Relaxed crystal structures

NaAl(PO4)F (C2/c), relaxed in r2SCAN:
{"group": "C2/c", "cell": {"a": 6.412, "b": 8.228, "c": 6.878, "beta": 115.46}, "sites": [["Na", "4e", 0, 0.332, 0.25], ["Al", "4a", 0, 0, 0], ["P", "4e", 0, 0.6828, 0.25], ["O", "8f", 0.095, 0.2095, 0.6218], ["O", "8f", 0.1915, 0.4299, 0.9028], ["F", "4e", 0, 0.07, 0.25]]}

LiBPO4F (Cc), relaxed in r2SCAN:
{"group": "Cc", "cell": {"a": 5.287, "b": 14.919, "c": 4.472, "beta": 89.54}, "sites": [["Li", "4a", 0.354, 0.0562, 0.792], ["B", "4a", 0.8575, 0.1761, 0.8078], ["P", "4a", 0.1498, 0.1497, 0.2964], ["O", "4a", 0.2886, 0.0659, 0.2121], ["O", "4a", 0.081, 0.143, 0.6361], ["O", "4a", 0.8996, 0.1622, 0.1261], ["O", "4a", 0.324, 0.2303, 0.2357], ["F", "4a", 0.645, 0.1254, 0.725]]}

KBPO4F (Cc), relaxed in r2SCAN:
{"group": "Cc", "cell": {"a": 4.484, "b": 7.632, "c": 12.347, "beta": 88.94}, "sites": [["K", "4a", 0.02, 0.8229, 0.24], ["B", "4a", 0.9654, 0.4616, 0.9579], ["P", "4a", -0.0273, 0.1274, 0.0383], ["O", "4a", 0.0331, 0.1742, 0.1527], ["O", "4a", 0.0474, 0.2761, 0.9555], ["O", "4a", 0.6416, 0.0689, 0.0309], ["O", "4a", 0.153, -0.0308, -0.0073], ["F", "4a", 1.003, 0.5216, 0.8498]]}

NaBPO4F (Cc), relaxed in r2SCAN:
{"group": "Cc", "cell": {"a": 4.43, "b": 7.601, "c": 11.584, "beta": 101.37}, "sites": [["Na", "4a", 0.02, 0.689, 0.235], ["B", "4a", 0.8054, 0.4976, 0.9397], ["P", "4a", 0.8637, 0.1641, 0.026], ["O", "4a", -0.0022, 0.2157, 0.149], ["O", "4a", -0.1122, 0.312, 0.9341], ["O", "4a", 0.5245, 0.1052, 0.0222], ["O", "4a", 0.0092, 1.0036, 0.9747], ["F", "4a", -0.2112, 0.5632, 0.8244]]}

LiBPO4F (P21), relaxed in r2SCAN:
{"group": "P2_1", "cell": {"a": 4.415, "b": 5.485, "c": 7.551, "beta": 107.95}, "sites": [["Li", "2a", 0.1034, 0.51, 0.131], ["B", "2a", 0.7272, 0.7457, 0.3567], ["P", "2a", 0.1842, 0.032, 0.2865], ["O", "2a", 0.0388, 0.1618, 0.1061], ["O", "2a", 0.532, -0.0376, 0.3086], ["O", "2a", 0.0154, 0.7839, 0.2989], ["O", "2a", 0.1727, 0.2053, 0.4438], ["F", "2a", 0.5675, 0.5414, 0.2578]]}

LiBPO4F (Cc), relaxed in r2SCAN:
{"group": "Cc", "cell": {"a": 5.504, "b": 7.857, "c": 8.165, "beta": 102.68}, "sites": [["Li", "4a", 0.599, 1.0192, 0.91], ["B", "4a", -0.1104, 0.798, 0.7094], ["P", "4a", 0.0823, 0.9385, 0.0177], ["O", "4a", 0.2972, 0.0096, -0.0391], ["O", "4a", -0.131, 0.872, -0.1302], ["O", "4a", -0.0819, 0.0679, 0.0891], ["O", "4a", 0.153, 0.7887, 0.1427], ["F", "4a", 0.0932, 0.6852, 0.7359]]}

LiBPO4F (Cc), relaxed in r2SCAN:
{"group": "Cc", "cell": {"a": 4.396, "b": 14.117, "c": 5.536, "beta": 93.17}, "sites": [["Li", "4a", 0.034, 0.0692, 0.51], ["B", "4a", 0.5689, 0.1766, 0.7568], ["P", "4a", 0.0854, 0.1427, 0.039], ["O", "4a", 1.0218, 0.0513, 0.162], ["O", "4a", 0.4206, 0.148, 0.9721], ["O", "4a", 0.898, 0.1564, 0.792], ["O", "4a", 1.0111, 0.2232, 0.2148], ["F", "4a", 0.4631, 0.1225, 0.5546]]}
